Relaxed structures: I4/mcm CuAl2(110) on Fm-3m Cu(100)

3 cells of CuAl2(110) on 10 of Cu(100), with [1-11] along [011]; the film is strained by +4.0% and +0.6% in the plane and −1.8% along its normal. The learned potential PET-MAD placed the film on the substrate, for up to three pairs of terminations. DFT then relaxed up to 6 Å on each side of the interface, with the rest of the substrate held and the rest of the film rigid, and the same atoms of each slab alone.

The interface (36 Al and 88 Cu atoms), relaxed in r2SCAN+rVV10:
124
Lattice="-5.0479 0 0 -2.5239 -12.6197 0 0 0 36" pbc="T T F"
Cu -5.048 -10.097 6.506
Cu -2.524 -10.097 6.506
Cu -5.048 -7.573 6.506
Cu -2.524 -7.573 6.506
Cu -5.048 -5.049 6.506
Cu -2.524 -5.049 6.506
Cu -5.048 -2.525 6.506
Cu -2.524 -2.525 6.506
Cu -2.524 -0.001 6.506
Cu 0 -0.001 6.506
Cu -6.311 -11.359 8.225
Cu -3.787 -11.359 8.225
Cu -6.311 -8.835 8.225
Cu -3.787 -8.835 8.225
Cu -3.787 -6.311 8.225
Cu -1.263 -6.311 8.225
Cu -3.787 -3.787 8.225
Cu -1.263 -3.787 8.225
Cu -3.787 -1.263 8.225
Cu -1.263 -1.263 8.225
Cu -5.047 -10.095 10.002
Cu -2.523 -10.095 10.002
Cu -5.047 -7.571 10.002
Cu -2.523 -7.571 10.002
Cu -5.047 -5.047 10.002
Cu -2.523 -5.047 10.002
Cu -5.047 -2.523 10.002
Cu -2.523 -2.523 10.002
Cu -5.047 0.001 10.002
Cu -2.523 0.001 10.002
Cu -6.31 -11.358 11.756
Cu -3.786 -11.358 11.756
Cu -6.31 -8.834 11.756
Cu -3.786 -8.834 11.756
Cu -3.786 -6.31 11.756
Cu -1.262 -6.31 11.756
Cu -3.786 -3.786 11.756
Cu -1.262 -3.786 11.756
Cu -3.786 -1.262 11.756
Cu -1.262 -1.262 11.756
Cu -5.045 -12.609 13.537
Cu -2.525 -12.608 13.537
Cu -5.044 -10.075 13.546
Cu -2.528 -10.071 13.549
Cu -5.054 -7.593 13.546
Cu -2.522 -7.597 13.548
Cu -5.052 -5.06 13.537
Cu -2.524 -5.061 13.538
Cu -5.047 -2.527 13.501
Cu -2.526 -2.522 13.502
Cu -6.31 -11.315 15.289
Cu -3.787 -11.328 15.319
Cu -3.79 -6.357 15.291
Cu -6.312 -6.343 15.321
Cu -3.788 -3.754 15.275
Cu -1.268 -3.753 15.276
Cu -3.787 -1.295 15.276
Cu -1.257 -1.296 15.276
Cu -6.306 -8.824 15.411
Cu -3.795 -8.843 15.409
Cu -5.036 -5.013 16.962
Cu -2.558 -5.03 16.982
Cu -5.016 -0.017 16.986
Cu -2.539 -0.039 16.963
Cu -5.107 -10.186 17.242
Cu -2.503 -10.159 17.204
Cu -2.552 -7.507 17.213
Cu -5.074 -2.515 17.19
Cu -2.502 -2.537 17.189
Cu -4.995 -7.489 17.258
Al -3.773 -12.172 18.934
Al -1.282 -5.541 18.923
Al -3.766 -3.986 18.867
Al -3.81 -1.075 18.871
Al -3.805 -9.297 19.04
Al -6.308 -8.418 19.031
Al -1.266 -2.542 19.682
Al -6.331 -10.979 19.91
Al -3.776 -6.716 19.858
Cu -5.055 -4.654 20.896
Cu -3.794 -2.542 20.914
Cu -2.527 -0.436 20.906
Cu -3.791 -10.932 21.014
Cu -6.321 -6.772 21.008
Cu -2.531 -8.85 21.086
Al -2.506 -4.615 21.55
Al -5.08 -0.474 21.559
Al -5.052 -8.846 21.674
Al -5.103 -11.625 23.02
Al -5.01 -6.081 23.018
Al -5.103 -3.188 22.996
Al -2.482 -1.905 22.999
Al -2.458 -10.347 23.061
Al -2.604 -7.357 23.061
Al -5.054 -8.854 24.359
Al -2.53 -4.648 24.359
Al -5.054 -0.441 24.359
Cu -3.794 -10.957 25.088
Cu -2.532 -8.854 25.072
Cu -6.318 -6.75 25.088
Cu -5.056 -4.647 25.072
Cu -3.794 -2.544 25.088
Cu -2.532 -0.441 25.072
Al -6.315 -10.957 25.786
Al -3.791 -6.75 25.786
Al -1.267 -2.544 25.786
Al -3.776 -12.421 27.126
Al -3.824 -9.497 27.123
Al -6.3 -8.215 27.126
Al -1.3 -5.29 27.123
Al -3.776 -4.008 27.126
Al -3.824 -1.084 27.123
Al -6.322 -10.959 28.54
Al -3.798 -6.752 28.54
Al -1.274 -2.546 28.54
Cu -3.798 -10.959 29.184
Cu -2.535 -8.855 29.219
Cu -6.322 -6.752 29.184
Cu -5.059 -4.648 29.219
Cu -3.798 -2.546 29.184
Cu -2.535 -0.442 29.219
Al -5.06 -8.854 29.582
Al -2.536 -4.647 29.582
Al -5.06 -0.44 29.582

The strained slab of I4/mcm CuAl2(110) alone (36 Al and 18 Cu atoms), relaxed in r2SCAN+rVV10:
54
Lattice="-5.0479 0 0 -2.5239 -12.6197 0 0 0 24" pbc="T T F"
Al -3.752 -12.405 6.605
Al -3.851 -9.509 6.605
Al -6.276 -8.198 6.605
Al -1.327 -5.302 6.605
Al -3.752 -3.991 6.605
Al -3.851 -1.095 6.605
Al -6.323 -10.957 7.96
Al -3.799 -6.75 7.96
Al -1.275 -2.544 7.96
Cu -3.8 -10.957 8.714
Cu -2.538 -8.854 8.72
Cu -6.324 -6.75 8.714
Cu -5.062 -4.647 8.72
Cu -3.8 -2.544 8.714
Cu -2.538 -0.441 8.72
Al -5.062 -8.854 9.385
Al -2.538 -4.647 9.385
Al -5.062 -0.44 9.385
Al -5.122 -11.603 10.799
Al -2.478 -10.311 10.799
Al -2.598 -7.396 10.799
Al -5.002 -6.105 10.799
Al -5.122 -3.19 10.799
Al -2.478 -1.898 10.799
Al -5.06 -8.854 12.128
Al -2.536 -4.648 12.128
Al -5.06 -0.441 12.128
Cu -2.537 -8.854 12.842
Cu -5.061 -4.647 12.842
Cu -2.537 -0.441 12.842
Cu -3.799 -10.957 12.858
Cu -6.323 -6.75 12.858
Cu -3.799 -2.544 12.858
Al -6.32 -10.957 13.556
Al -3.796 -6.75 13.556
Al -1.272 -2.544 13.556
Al -3.781 -12.421 14.895
Al -3.83 -9.497 14.893
Al -6.305 -8.214 14.895
Al -1.306 -5.29 14.893
Al -3.781 -4.008 14.895
Al -3.83 -1.084 14.893
Al -6.327 -10.959 16.309
Al -3.803 -6.752 16.309
Al -1.279 -2.545 16.309
Cu -3.803 -10.959 16.954
Cu -2.541 -8.855 16.988
Cu -6.327 -6.752 16.954
Cu -5.065 -4.648 16.988
Cu -3.803 -2.546 16.954
Cu -2.541 -0.442 16.988
Al -5.065 -8.853 17.352
Al -2.542 -4.647 17.352
Al -5.065 -0.44 17.352

The interface (36 Al and 88 Cu atoms), relaxed in r2SCAN+rVV10:
124
Lattice="-5.0479 0 0 -2.5239 -12.6197 0 0 0 38.4" pbc="T T F"
Cu -5.048 -10.097 7.698
Cu -2.524 -10.097 7.698
Cu -5.048 -7.573 7.698
Cu -2.524 -7.573 7.698
Cu -5.048 -5.049 7.698
Cu -2.524 -5.049 7.698
Cu -5.048 -2.525 7.698
Cu -2.524 -2.525 7.698
Cu -2.524 -0.001 7.698
Cu 0 -0.001 7.698
Cu -6.311 -11.359 9.416
Cu -3.787 -11.359 9.416
Cu -6.311 -8.835 9.416
Cu -3.787 -8.835 9.416
Cu -3.787 -6.311 9.416
Cu -1.263 -6.311 9.416
Cu -3.787 -3.787 9.416
Cu -1.263 -3.787 9.416
Cu -3.787 -1.263 9.416
Cu -1.263 -1.263 9.416
Cu -5.047 -10.095 11.194
Cu -2.523 -10.095 11.194
Cu -5.047 -7.571 11.194
Cu -2.523 -7.571 11.194
Cu -5.047 -5.047 11.194
Cu -2.523 -5.047 11.194
Cu -5.047 -2.523 11.194
Cu -2.523 -2.523 11.194
Cu -5.047 0.001 11.194
Cu -2.523 0.001 11.194
Cu -6.31 -11.358 12.948
Cu -3.786 -11.358 12.948
Cu -6.31 -8.834 12.948
Cu -3.786 -8.834 12.948
Cu -3.786 -6.31 12.948
Cu -1.262 -6.31 12.948
Cu -3.786 -3.786 12.948
Cu -1.262 -3.786 12.948
Cu -3.786 -1.262 12.948
Cu -1.262 -1.262 12.948
Cu -5.05 -10.109 14.735
Cu -2.522 -10.115 14.734
Cu -5.046 -7.574 14.706
Cu -2.526 -7.569 14.698
Cu -5.046 -5.051 14.698
Cu -2.526 -5.045 14.706
Cu -5.05 -2.505 14.735
Cu -2.523 -2.511 14.736
Cu -2.524 0 14.721
Cu 0 0 14.743
Cu -6.283 -11.398 16.535
Cu -3.804 -11.382 16.546
Cu -6.321 -8.802 16.468
Cu -3.776 -8.818 16.474
Cu -3.786 -6.309 16.471
Cu -1.262 -6.31 16.472
Cu -3.796 -3.802 16.475
Cu -1.251 -3.817 16.468
Cu -3.768 -1.237 16.547
Cu -1.29 -1.222 16.534
Cu -2.481 -10.095 18.2
Cu -5.067 -10.004 18.208
Cu -5.05 -7.488 18.194
Cu -2.522 -5.132 18.195
Cu -2.504 -2.617 18.208
Cu -5.091 -2.523 18.2
Cu -2.529 -12.618 18.324
Cu -2.563 -7.665 18.394
Cu -5.009 -4.954 18.395
Cu -2.529 -0.002 18.714
Al -6.309 -6.312 20.032
Al -3.797 -10.672 20.116
Al -3.773 -1.955 20.119
Cu -3.785 -6.312 20.241
Cu -6.303 -10.614 20.345
Cu -1.267 -2.011 20.346
Cu -5.042 -8.492 20.394
Cu -2.528 -4.132 20.395
Cu -5.045 -0.003 20.708
Al -2.53 -8.449 21.097
Al -5.04 -4.177 21.099
Al -2.522 -0.003 21.411
Al -5.055 -6.98 22.443
Al -2.515 -5.645 22.444
Al -5.061 -9.837 22.502
Al -2.508 -2.788 22.503
Al -2.568 -11.116 22.597
Al -5.002 -1.508 22.597
Al -2.522 -8.406 23.838
Al -5.047 -4.218 23.839
Al -2.523 -0.002 24.03
Cu -6.308 -10.494 24.618
Cu -5.047 -8.395 24.56
Cu -3.785 -6.313 24.564
Cu -2.523 -4.23 24.561
Cu -1.261 -2.131 24.619
Cu -5.047 -0.002 24.611
Al -3.784 -10.518 25.325
Al -6.308 -6.312 25.325
Al -3.784 -2.105 25.325
Al -6.261 -11.994 26.656
Al -6.361 -9.046 26.654
Al -3.737 -7.787 26.656
Al -3.837 -4.839 26.654
Al -1.214 -3.581 26.656
Al -1.313 -0.632 26.654
Al -3.787 -10.517 28.045
Al -1.263 -6.31 28.045
Al -3.787 -2.104 28.045
Cu -6.311 -10.52 28.708
Cu -5.052 -8.415 28.728
Cu -3.788 -6.314 28.708
Cu -2.528 -4.208 28.728
Cu -1.264 -2.107 28.708
Cu -0.004 -0.002 28.728
Al -2.522 -8.417 29.468
Al -5.045 -4.21 29.468
Al -2.521 -0.004 29.468
Al -2.568 -11.162 30.805
Al -5.015 -9.875 30.804
Al -5.092 -6.955 30.805
Al -2.491 -5.668 30.804
Al -2.568 -2.748 30.805
Al -5.015 -1.462 30.804

The strained slab of I4/mcm CuAl2(110) alone (36 Al and 18 Cu atoms), relaxed in r2SCAN+rVV10:
54
Lattice="-5.0479 0 0 -2.5239 -12.6197 0 0 0 24" pbc="T T F"
Al -3.783 -10.515 6.579
Al -6.308 -6.309 6.579
Al -3.783 -2.102 6.579
Cu -6.307 -10.516 6.999
Cu -5.045 -8.412 7.014
Cu -3.783 -6.309 7
Cu -2.521 -4.206 7.014
Cu -1.26 -2.103 7
Cu -5.045 0.001 7.014
Al -5.045 -4.206 7.649
Al -2.521 0.001 7.65
Al -2.521 -8.412 7.65
Al -2.551 -11.169 9.073
Al -5.017 -9.862 9.073
Al -5.075 -6.962 9.073
Al -2.493 -5.655 9.073
Al -2.551 -2.756 9.073
Al -5.017 -1.448 9.073
Al -5.044 -12.618 10.42
Al -2.52 -8.412 10.42
Al -5.044 -4.205 10.419
Cu -7.569 -12.618 11.133
Cu -5.045 -8.412 11.133
Cu -2.521 -4.205 11.133
Cu -6.306 -10.515 11.155
Cu -3.783 -6.309 11.155
Cu -1.259 -2.102 11.155
Al -3.781 -10.514 11.869
Al -6.305 -6.307 11.869
Al -3.781 -2.101 11.869
Al -6.259 -11.989 13.2
Al -6.359 -9.041 13.199
Al -3.735 -7.783 13.2
Al -3.835 -4.835 13.199
Al -1.211 -3.576 13.2
Al -1.311 -0.628 13.199
Al -3.785 -10.512 14.589
Al -1.261 -6.306 14.589
Al -3.785 -2.099 14.589
Cu -2.526 -12.617 15.273
Cu -6.309 -10.516 15.252
Cu -5.049 -8.41 15.273
Cu -3.785 -6.31 15.252
Cu -2.526 -4.204 15.273
Cu -1.261 -2.103 15.252
Al -2.519 -8.412 16.012
Al -5.043 -4.206 16.012
Al -2.519 0.001 16.012
Al -2.565 -11.157 17.35
Al -5.012 -9.87 17.348
Al -5.089 -6.951 17.35
Al -2.488 -5.664 17.348
Al -2.565 -2.744 17.35
Al -5.012 -1.457 17.348
